Relaxed structures from a DFT study of the aqueous equilibrium [MoCl(OH)3(H2O)2] ⇌ [MoCl(OH)4(H2O)]⁻ + H⁺

They can include metastable forms and fragments. Learned potentials proposed many of the starting structures.

A dissolved species (1 Cl, 5 H, 1 Mo and 4 O atoms, triplet), relaxed in B3LYP-D4 in a continuum of water:
11
pbc="F F F"
Mo 0.104 0.447 0.387
Cl 0.705 2.12 1.999
O -1.171 1.6 -0.45
O -0.521 -1.113 -1.04
O -0.459 -0.796 1.726
O 1.884 0.345 -0.3
H -0.373 -0.509 2.651
H 2.019 -0.307 -1.01
H -0.265 -0.974 -1.968
H -1.684 1.206 -1.178
H -0.239 -2.018 -0.817

A dissolved species (1 Cl, 7 H, 1 Mo and 5 O atoms, triplet), relaxed in B3LYP-D4 in a continuum of water:
14
pbc="F F F"
Mo -0.432 0.322 0.106
Cl -0.309 2.24 1.555
O -2.284 0.623 -0.269
O 0.448 1.234 -1.381
O 1.806 -0.142 0.479
O -0.558 -1.432 -1.224
O -0.503 -0.951 1.586
H -2.698 1.393 0.155
H 0.86 2.095 -1.203
H 2.361 -0.093 -0.317
H 1.985 -1.006 0.884
H -0.021 -1.379 -2.034
H -0.34 -2.288 -0.815
H -0.315 -0.616 2.478

A dissolved species (1 Cl, 5 H, 1 Mo and 4 O atoms, triplet), relaxed in B3LYP-D4 in a continuum of water:
11
pbc="F F F"
Mo -0.014 -0.603 0.446
Cl -0.225 -2.484 1.923
O -1.788 -0.004 0.832
O 1.458 0.109 1.437
O 0.293 -1.727 -1.07
O 0.228 1.113 -0.921
H -2.064 0.807 0.368
H 1.855 0.93 1.096
H 0.455 -1.28 -1.919
H 0.183 1.994 -0.51
H -0.38 1.142 -1.681

A dissolved species (1 Cl, 7 H, 1 Mo and 5 O atoms, triplet), relaxed in B3LYP-D4 in a continuum of water:
14
pbc="F F F"
Mo -0.469 -0.105 -0.509
Cl -1.089 0.871 -2.624
O -1.79 -1.479 -0.707
O 1.137 -0.954 -1.231
O 0.143 -1.043 1.388
O 1.146 1.533 -0.228
O -1.43 1.263 0.508
H 0.959 2.167 0.483
H 0.054 -0.509 2.196
H 2.044 1.198 -0.067
H -1.361 1.236 1.477
H 1.05 -1.394 1.397
H 1.432 -0.668 -2.111
H -1.825 -2.116 0.028

A dissolved species (1 Cl, 7 H, 1 Mo and 5 O atoms, singlet), relaxed in B3LYP-D4 in a continuum of water:
14
pbc="F F F"
Mo -0.738 -0.447 0.364
Cl 0.117 -2.587 1.181
O 0.53 0.531 1.868
O -2.181 -0.302 1.233
O 1.427 -0.212 -0.67
O -1.13 -1.297 -1.397
O -0.988 1.389 -0.788
H 0.937 1.397 1.703
H 1.185 0.003 2.355
H 1.389 -0.152 -1.638
H 1.965 0.543 -0.385
H -1.015 -2.261 -1.385
H -0.347 2.114 -0.698
H -1.151 1.281 -1.741

A dissolved species (1 Cl, 5 H, 1 Mo and 4 O atoms, singlet), relaxed in B3LYP-D4 in a continuum of water:
11
pbc="F F F"
Mo -0.526 0.476 0.139
Cl -1.091 0.192 2.487
O -1.813 -0.987 -0.234
O -1.095 2.006 -0.279
O 1.476 0.531 0.838
O 0.314 -0.308 -1.658
H -2.367 -1.207 0.533
H 1.718 0.462 1.778
H 2.253 0.293 0.305
H -0.138 -1.037 -2.118
H 1.27 -0.42 -1.794

A dissolved species (1 Cl, 7 H, 1 Mo and 5 O atoms, singlet), relaxed in B3LYP-D4 in a continuum of water:
14
pbc="F F F"
Mo 0.56 -0.228 -0.704
Cl -0.017 -2.599 -0.866
O 2.121 -0.175 -1.351
O 1.306 -0.59 1.359
O -1.431 -0.225 0.669
O 0.255 1.87 -0.318
O -0.73 0.145 -2.18
H -0.389 2.342 -0.876
H -1.379 0.353 1.447
H 1.182 0.092 2.038
H 1.094 -1.438 1.785
H -1.058 -0.663 -2.605
H 0.155 2.214 0.585
H -1.67 -1.099 1.018

A dissolved species (1 Cl, 7 H, 1 Mo and 5 O atoms, singlet), relaxed in B3LYP-D4 in a continuum of water:
14
pbc="F F F"
Mo -0.79 0.022 -0.281
Cl -1.179 1.833 1.415
O 1.252 0.082 1.038
O -2.265 0.103 -1.1
O 0.312 1.425 -1.45
O 0.287 -1.467 -1.094
O -1.291 -1.457 1.171
H 1.413 0.931 1.48
H 2.064 -0.124 0.547
H 1.011 1.142 -2.064
H 0.58 2.282 -1.078
H 0.883 -1.189 -1.807
H -1.376 -1.238 2.114
H -0.899 -2.345 1.11

A dissolved species with 12 outer waters (1 Cl, 31 H, 1 Mo and 17 O atoms, triplet), relaxed in B3LYP-D4 in a continuum of water:
50
pbc="F F F"
Mo -0.508 1.331 0.543
Cl -0.873 3.311 1.886
O -2.311 1.411 -0.132
O 0.426 2.319 -0.888
O 1.635 1.107 1.242
O -0.141 -0.42 -0.624
O -0.779 0.19 2.119
H -2.86 2.156 0.164
H 0.752 3.234 -0.704
H 2.231 1.033 0.454
H 1.813 0.286 1.791
H -0.611 -0.596 -1.49
H 0.2 -1.273 -0.24
H -0.823 0.631 2.982
O -0.134 -2.372 -4.733
H -0.615 -3.207 -4.847
H 0.75 -2.64 -4.437
O -1.382 -0.685 -2.937
H -1.181 0.244 -3.214
H -0.932 -1.28 -3.581
O -1.264 -2.429 2.251
H -2.096 -2.629 1.757
H -1.155 -1.441 2.192
O 1.624 4.751 -0.322
H 2.083 4.413 0.486
H 2.33 4.891 -0.97
O -3.515 -2.847 0.723
H -3.479 -3.684 0.235
H -3.498 -2.141 0.023
O 2.226 -1.186 2.467
H 1.908 -1.772 1.747
H 1.674 -1.461 3.235
O -0.747 1.947 -3.322
H -0.288 2.121 -2.46
H -0.078 2.114 -4.002
O 2.868 1.188 -1.198
H 2.836 0.33 -1.648
H 1.97 1.583 -1.331
O -3.52 -0.84 -1.128
H -3.179 -0.021 -0.695
H -2.881 -0.963 -1.861
O 0.484 -2.187 4.43
H 0.819 -3.012 4.814
H -0.212 -2.465 3.796
O 0.782 -2.628 0.548
H 0.013 -2.747 1.172
H 0.88 -3.46 0.06
O 2.727 3.607 1.943
H 3.686 3.48 1.888
H 2.348 2.709 1.816

A dissolved species with 12 outer waters (1 Cl, 31 H, 1 Mo and 17 O atoms, triplet), relaxed in B3LYP-D4 in a continuum of water:
50
pbc="F F F"
Mo -2.108 1.114 0.036
Cl -0.79 3.025 0.799
O -3.754 2.018 0.415
O -1.857 1.634 -1.876
O -0.2 0.047 -0.479
O -3.32 -0.514 -0.687
O -1.817 0.098 1.676
H -3.688 2.902 0.813
H -1.313 2.421 -2.042
H -0.153 -0.198 -1.435
H 0.079 -0.761 0.028
H -3.688 -0.317 -1.587
H -2.902 -1.434 -0.737
H -1.022 0.33 2.206
O 0.878 -2.185 0.583
H 1.713 -1.724 0.821
H 0.964 -2.548 -0.321
O 2.093 1.065 -3.439
H 2.204 1.294 -2.486
H 2.037 1.916 -3.899
O 2.726 -0.351 1.407
H 3.46 -0.176 2.045
H 2.794 0.32 0.695
O 2.185 1.449 -0.688
H 1.28 1.084 -0.548
H 2.135 2.372 -0.393
O -1.522 -2.614 1.899
H -0.588 -2.609 1.602
H -1.751 -1.652 1.869
O -3.979 0.505 -3.119
H -3.186 1.047 -2.888
H -3.709 -0.031 -3.881
O -2.315 -2.93 -0.722
H -2.062 -2.958 0.234
H -1.46 -2.956 -1.21
O -0.271 -0.299 -3.183
H 0.554 0.214 -3.378
H -0.959 0.378 -2.997
O 0.669 0.89 2.813
H 0.509 1.716 2.319
H 1.345 0.407 2.276
O 4.506 0.164 3.431
H 3.849 0.63 4.006
H 5.188 0.825 3.237
O 0.137 -2.843 -2.073
H 0.328 -3.525 -2.734
H 0.017 -2.007 -2.577
O 2.459 1.294 4.892
H 2.553 2.242 5.074
H 1.755 1.232 4.202

A dissolved species with 12 outer waters (1 Cl, 29 H, 1 Mo and 16 O atoms, triplet), relaxed in B3LYP-D4 in a continuum of water:
47
pbc="F F F"
Mo 0.399 1.171 -0.992
Cl 1.08 3.235 0.12
O -0.918 2.116 -2.027
O -0.168 -0.618 -2.042
O -0.164 0.317 0.609
O 2.182 0.838 -1.576
H 0.023 0.685 1.516
H 2.336 0.084 -2.209
H -1.117 -0.616 -2.34
H -1.558 1.543 -2.503
H 0.047 -1.461 -1.546
O -4.17 -0.433 -0.651
H -3.513 -0.795 -0.005
H -4.847 -1.121 -0.739
O -2.131 -0.418 3.732
H -2.041 -1.166 4.342
H -2.23 -0.824 2.838
O 2.545 -0.489 2.986
H 2.502 -1.217 3.625
H 1.708 0.019 3.117
O 2.804 -1.223 -3.257
H 3.318 -1.833 -2.672
H 1.989 -1.704 -3.465
O 2.824 -1.289 0.389
H 2.732 -0.463 -0.123
H 2.733 -1.026 1.34
O 4.265 -2.729 -1.456
H 3.84 -2.318 -0.668
H 4.01 -3.663 -1.421
O 0.203 0.934 3.194
H -0.627 0.493 3.5
H 0.085 1.905 3.322
O 0.701 -2.7 -0.658
H 1.447 -2.236 -0.201
H 0.095 -2.967 0.05
O -2.232 -1.297 1.093
H -1.429 -0.769 0.831
H -1.984 -2.226 0.972
O -2.628 -0.017 -2.827
H -3.035 -0.358 -3.637
H -3.274 -0.189 -2.09
O -1.61 4.77 -2.099
H -1.355 3.816 -2.076
H -2.232 4.838 -2.838
O 0.024 3.682 3.152
H -0.879 4.031 3.194
H 0.247 3.683 2.199

A dissolved species with 12 outer waters (1 Cl, 29 H, 1 Mo and 16 O atoms, triplet), relaxed in B3LYP-D4 in a continuum of water:
47
pbc="F F F"
Mo -0.13 2.082 -1.445
Cl -0.025 4.376 -0.664
O -0.998 2.6 -3.073
O -0.237 0.014 -2.111
O -1.193 1.524 0.05
O 1.758 1.895 -1.328
H -1.038 1.991 0.908
H 2.226 1.087 -1.685
H -1.178 -0.309 -2.259
H -1.22 1.865 -3.672
H 0.15 -0.565 -1.385
O 1.768 0.869 1.385
H 1.911 1.364 0.553
H 1.075 1.374 1.871
O -2.94 -0.506 0.336
H -2.405 -1.279 0.643
H -2.28 0.233 0.254
O -1.315 -2.572 1.159
H -1.496 -3.408 0.703
H -0.502 -2.21 0.725
O 3.239 -0.124 -2.347
H 2.673 -0.446 -3.084
H 3.318 -0.876 -1.72
O -1.929 0.746 4.146
H -2.772 0.568 3.655
H -2.201 1.173 4.972
O -4.167 0.274 2.651
H -4.708 -0.461 2.974
H -3.786 -0.042 1.791
O -2.745 -0.771 -2.376
H -2.96 -0.765 -1.408
H -2.843 -1.694 -2.657
O 3.964 -0.709 1.874
H 3.182 -0.109 1.83
H 3.856 -1.206 2.699
O 3.386 -2.109 -0.393
H 3.817 -2.975 -0.452
H 3.693 -1.697 0.456
O 1.333 -0.675 -4.302
H 1.156 -1.6 -4.53
H 0.679 -0.455 -3.599
O 0.777 -1.307 -0.052
H 1.628 -1.766 -0.238
H 1.042 -0.55 0.526
O -0.36 2.253 2.54
H -0.273 3.149 2.896
H -0.93 1.751 3.183

A dissolved species (1 Cl, 4 H, 1 Mo and 4 O atoms, charge -1, triplet), relaxed in B3LYP-D4 in a continuum of water:
10
pbc="F F F"
Mo 0.018 0.109 -0.007
Cl 1.516 -1.882 0.248
O -1.124 1.764 -0.22
O 1.559 1.266 -0.017
O -0.852 -0.35 1.649
O -0.669 -0.639 -1.645
H -2.074 1.578 -0.273
H 2.409 0.804 0.077
H -0.503 -1.153 2.072
H -0.28 -1.498 -1.883

A dissolved species (1 Cl, 6 H, 1 Mo and 5 O atoms, charge -1, triplet), relaxed in B3LYP-D4 in a continuum of water:
13
pbc="F F F"
Mo 0.063 -0.103 -0.397
Cl -1.488 -2.07 -0.301
O 1.282 1.52 -0.476
O -1.455 1.089 -0.793
O 1.327 -1.032 0.796
O 0.658 -0.659 -2.148
O -0.628 0.589 1.734
H -1.019 1.478 1.726
H 1.037 -1.915 1.078
H 0.231 -1.473 -2.465
H 2.21 1.3 -0.303
H -2.32 0.651 -0.823
H 0.103 0.626 2.373

A dissolved species (1 Cl, 4 H, 1 Mo and 4 O atoms, charge -1, triplet), relaxed in B3LYP-D4 in a continuum of water:
10
pbc="F F F"
Mo -0.062 0.242 0.179
Cl -0.318 1.762 2.148
O 1.667 -0.292 0.843
O 0.185 -0.93 -1.461
O -0.248 1.725 -1.034
O -1.613 -0.76 0.725
H 1.91 0.136 1.683
H 0.437 -1.841 -1.246
H -0.152 1.464 -1.967
H -1.807 -1.505 0.13

A dissolved species (1 Cl, 6 H, 1 Mo and 5 O atoms, charge -1, triplet), relaxed in B3LYP-D4 in a continuum of water:
13
pbc="F F F"
Mo 0.171 -0.036 -0.395
Cl -1.484 -1.914 -0.29
O 1.462 1.529 -0.481
O -1.255 1.195 -0.972
O 1.31 -0.94 0.936
O 0.865 -0.725 -2.059
O -0.618 0.833 1.64
H -0.527 0.222 2.389
H 0.966 -1.792 1.249
H 0.428 -1.541 -2.355
H 2.37 1.283 -0.247
H -2.136 0.794 -1.038
H -1.553 1.093 1.621

A dissolved species (1 Cl, 6 H, 1 Mo and 5 O atoms, charge -1, triplet), relaxed in B3LYP-D4 in a continuum of water:
13
pbc="F F F"
Mo -0.025 0.312 0.361
Cl -1.869 1.142 -1.132
O 0.564 -1.438 -1.055
O -1.232 -1.145 0.925
O 1.443 -0.301 1.617
O -0.385 1.711 1.645
O 1.264 1.152 -0.876
H 0.872 -1.155 -1.932
H -0.145 -2.083 -1.21
H -2.126 -1.074 0.553
H 1.902 -1.092 1.296
H -1.109 2.31 1.396
H 0.846 1.661 -1.588

A dissolved species (1 Cl, 4 H, 1 Mo and 4 O atoms, charge -1, triplet), relaxed in B3LYP-D4 in a continuum of water:
10
pbc="F F F"
Mo 0.016 0.058 -0.118
Cl -0.961 1.726 -1.706
O 1.301 -0.447 -1.462
O 0.429 1.458 1.138
O 0.847 -1.353 1.076
O -1.705 -0.8 0.003
H 0.376 -1.483 1.913
H -2.405 -0.349 -0.499
H 0.868 1.124 1.941
H 1.236 0.066 -2.286

A dissolved species (1 Cl, 6 H, 1 Mo and 5 O atoms, charge -1, triplet), relaxed in B3LYP-D4 in a continuum of water:
13
pbc="F F F"
Mo -0.106 -0.112 -0.489
Cl 1.844 0.539 -1.931
O 0.911 0.658 1.463
O -1.704 -0.702 0.618
O 0.954 -1.664 0.122
O -1.045 -0.795 -2.03
O -0.66 1.78 -0.428
H 1.84 -1.708 -0.274
H -0.568 -0.692 -2.87
H 0.396 1.314 1.96
H 1.111 -0.058 2.088
H -1.373 1.943 0.211
H -1.601 -0.501 1.56

A dissolved species (1 Cl, 4 H, 1 Mo and 4 O atoms, charge -1, singlet), relaxed in B3LYP-D4 in a continuum of water:
10
pbc="F F F"
Mo 0.236 -0.51 -0.298
Cl 0.199 -2.483 1.169
O -0.071 1.554 -0.885
O -1.758 -0.437 -0.083
O 1.429 0.355 1.063
O 0.909 -1.137 -1.738
H -0.984 1.882 -0.945
H 0.448 2.245 -0.438
H -2.108 -1.209 0.391
H 1.7 -0.261 1.764

A dissolved species (1 Cl, 6 H, 1 Mo and 5 O atoms, charge -1, singlet), relaxed in B3LYP-D4 in a continuum of water:
13
pbc="F F F"
Mo 0.867 0.004 0.211
Cl 0.002 -0.889 2.414
O 0.659 0.997 -1.536
O 0.905 1.83 1.065
O 0.052 -1.7 -0.941
O 2.467 -0.586 0.274
O -1.597 0.418 0.172
H 0.83 1.948 -1.439
H 0.695 1.776 2.011
H -0.243 -1.532 -1.852
H -0.61 -2.29 -0.545
H -2.004 -0.165 0.834
H -2.023 0.189 -0.67

A dissolved species (1 Cl, 4 H, 1 Mo and 4 O atoms, charge -1, singlet), relaxed in B3LYP-D4 in a continuum of water:
10
pbc="F F F"
Mo -0.42 -0.121 0.345
Cl 0.153 -2.414 -0.329
O 0.766 -0.431 1.944
O 0.539 1.638 0.299
O -2.031 -0.02 0.892
O -0.512 0.272 -1.777
H 0.928 -1.377 2.087
H 1.063 1.776 1.106
H -0.334 -0.426 -2.431
H -0.152 1.103 -2.135

A dissolved species (1 Cl, 4 H, 1 Mo and 4 O atoms, charge -1, singlet), relaxed in B3LYP-D4 in a continuum of water:
10
pbc="F F F"
Mo 0.67 0.234 0.081
Cl 1.364 2.162 1.466
O 0.065 -0.636 1.791
O -0.588 -1.208 -0.938
O -0.553 1.514 -0.855
O 2.17 -0.18 -0.625
H -0.45 -1.45 1.668
H -0.975 -1.984 -0.497
H -1.257 -0.876 -1.562
H -0.446 2.423 -0.528

A dissolved species (1 Cl, 4 H, 1 Mo and 4 O atoms, charge -1, singlet), relaxed in B3LYP-D4 in a continuum of water:
10
pbc="F F F"
Mo -0.442 -0.522 0.45
Cl -2.766 -1.409 0.488
O 1.371 0.551 -0.061
O -0.315 -1.3 -1.398
O -1.279 1.291 0.678
O 0.161 -1.379 1.799
H 1.498 1.499 0.111
H 1.925 0.328 -0.828
H 0.506 -1.093 -1.872
H -0.658 2.036 0.634

A dissolved species with 12 outer waters (1 Cl, 28 H, 1 Mo and 16 O atoms, charge -1, triplet), relaxed in B3LYP-D4 in a continuum of water:
46
pbc="F F F"
Mo 1.178 -0.892 0.063
Cl 2.75 -2.905 0.128
O -0.015 0.744 0.017
O 2.656 0.317 0.098
O 0.362 -1.47 1.707
O 0.471 -1.487 -1.624
H -0.982 0.585 0.052
H 3.571 -0.049 0.124
H 0.684 -2.292 2.146
H 0.825 -2.316 -2.026
O 1.546 -3.824 -2.705
H 2.086 -3.943 -1.901
H 0.909 -4.556 -2.683
O -1.223 1.798 4.013
H -1.541 0.965 3.572
H -2.017 2.342 4.123
O 0.305 2.762 -1.708
H 0.233 1.981 -1.09
H 0.155 3.534 -1.118
O 0.446 2.607 1.923
H 0.289 1.886 1.257
H -0.149 2.39 2.676
O 5.21 -0.849 0.133
H 4.788 -1.726 0.201
H 5.662 -0.727 0.983
O -2.827 0.469 0.25
H -3.278 1.316 0.12
H -3.21 -0.15 -0.426
O -1.966 -0.47 2.711
H -2.383 -0.138 1.885
H -1.109 -0.849 2.394
O -1.695 2.104 -3.387
H -1.461 2.423 -4.271
H -0.961 2.422 -2.794
O -3.64 -1.298 -1.633
H -4.469 -1.089 -2.088
H -2.918 -1.085 -2.289
O 1.328 -3.83 2.851
H 2.001 -3.874 2.146
H 1.832 -3.663 3.662
O -1.572 -0.661 -3.231
H -1.579 0.324 -3.294
H -0.807 -0.89 -2.646
O -0.133 4.705 0.302
H 0.071 4.003 0.977
H 0.576 5.359 0.397

A dissolved species with 12 outer waters (1 Cl, 28 H, 1 Mo and 16 O atoms, charge -1, triplet), relaxed in B3LYP-D4 in a continuum of water:
46
pbc="F F F"
Mo 1.409 0.094 1.135
Cl 2.795 -1.992 1.102
O 0.407 1.875 1.148
O 2.946 1.077 1.737
O 0.174 -0.657 2.389
O 1.017 -0.132 -0.74
H -0.545 1.787 0.947
H 3.746 0.542 1.877
H 0.268 -1.617 2.631
H 1.399 -0.917 -1.218
O -2.498 1.48 0.973
H -2.377 1.27 1.936
H -3.046 2.277 0.934
O -1.6 1.597 -3.341
H -1.734 0.969 -2.587
H -1.838 1.093 -4.133
O -1.799 0.838 3.528
H -1.117 0.214 3.171
H -1.266 1.64 3.724
O 2.064 -2.08 -2.307
H 2.332 -1.466 -3.036
H 2.89 -2.347 -1.874
O 0.116 2.916 3.601
H -0.169 3.836 3.499
H 0.286 2.591 2.671
O -1.726 -4.147 1.337
H -2.522 -4.069 1.883
H -1.912 -3.597 0.534
O -2.211 -2.744 -0.96
H -3.117 -2.889 -1.272
H -2.076 -1.763 -1.005
O -1.694 -0.067 -1.149
H -0.716 -0.087 -1.006
H -2.041 0.462 -0.393
O 0.416 -3.337 2.847
H -0.326 -3.657 2.275
H 1.208 -3.366 2.279
O 1.135 1.686 -2.778
H 1.097 1.074 -2.002
H 0.2 1.72 -3.087
O 2.593 -0.159 -4.208
H 2.051 0.561 -3.796
H 2.172 -0.337 -5.063
O 1.315 3.668 -0.695
H 0.995 3.039 0.002
H 1.299 3.124 -1.508

A dissolved species with 12 outer waters (1 Cl, 30 H, 1 Mo and 17 O atoms, charge -1, triplet), relaxed in B3LYP-D4 in a continuum of water:
49
pbc="F F F"
Mo 0.087 -0.71 0.106
Cl -1.221 -2.859 0.219
O 1.189 1.033 0.092
O -0.977 -0.03 -1.4
O 0.772 -1.001 1.956
O 1.51 -1.551 -0.887
O -1.621 0.259 1.203
H -1.708 0.158 2.182
H 0.361 -1.705 2.494
H 1.339 -2.423 -1.316
H 2.066 0.856 0.479
H -1.769 -0.542 -1.672
H -1.826 1.206 0.993
O 3.38 -0.16 1.767
H 3.556 0.418 2.523
H 2.499 -0.56 1.96
O 1.503 2.451 -2.097
H 1.42 1.947 -1.228
H 2.189 3.119 -1.95
O 0.672 1.093 3.743
H 0.568 1.872 3.146
H 0.807 0.347 3.107
O -1.068 -2.686 3.482
H -1.392 -2.86 2.579
H -1.431 -1.803 3.71
O 0.452 3.028 1.754
H 0.736 2.314 1.12
H -0.485 3.166 1.511
O 0.436 -1.67 -4.365
H 1.077 -1.004 -4.005
H 0.702 -1.805 -5.286
O -3.202 -1.688 -1.999
H -2.787 -2.298 -1.356
H -3.084 -2.122 -2.858
O -1.776 -0.013 3.922
H -0.93 0.495 4.046
H -2.461 0.453 4.423
O 1.083 -3.708 -2.614
H 0.853 -3.048 -3.315
H 1.936 -4.076 -2.891
O -1.3 2.558 -1.975
H -1.227 1.576 -1.815
H -0.36 2.812 -2.086
O -2.093 2.866 0.577
H -2.993 3.222 0.634
H -1.848 2.874 -0.39
O 2.258 -0.083 -3.09
H 2.034 0.85 -2.882
H 2.075 -0.568 -2.248

A dissolved species with 12 outer waters (1 Cl, 30 H, 1 Mo and 17 O atoms, charge -1, triplet), relaxed in B3LYP-D4 in a continuum of water:
49
pbc="F F F"
Mo 0.803 -0.325 0.546
Cl 0.468 -2.773 1.144
O 0.962 1.658 0.064
O -1.008 -0.345 -0.265
O 2.266 -0.169 1.852
O 1.804 -0.816 -1.031
O -0.374 0.351 2.359
H -0.523 -0.352 3.038
H 2.725 -0.989 2.127
H 1.592 -1.704 -1.414
H 1.653 2.107 0.588
H -1.501 -1.176 -0.188
H -1.258 0.75 2.157
O -2.692 1.625 1.676
H -2.224 2.27 1.081
H -3.078 2.156 2.39
O 4.418 -1.466 -0.395
H 4.725 -2.027 -1.123
H 3.512 -1.177 -0.662
O -1.17 0.37 -2.84
H -1.916 1.011 -2.797
H -1.068 0.102 -1.887
O -3.071 2.268 -2.098
H -3.641 1.701 -1.53
H -2.414 2.632 -1.462
O 3.663 -2.688 1.982
H 2.797 -3.07 1.751
H 4.011 -2.349 1.123
O -1.264 3.063 -0.095
H -1.054 3.996 0.055
H -0.389 2.566 -0.033
O -0.548 -1.799 4.028
H -0.301 -2.385 3.285
H -1.444 -2.076 4.275
O -4.426 0.634 -0.252
H -5.336 0.899 -0.047
H -3.889 0.953 0.511
O -0.968 -2.163 -3.822
H -1.141 -1.232 -3.531
H -1.827 -2.608 -3.769
O 0.954 -3.198 -2.134
H 0.222 -2.869 -2.713
H 0.519 -3.505 -1.321
O 3.164 2.359 1.889
H 2.817 2.793 2.683
H 2.93 1.401 1.999
O 1.072 2.096 -2.65
H 1.134 1.986 -1.67
H 0.314 1.515 -2.874
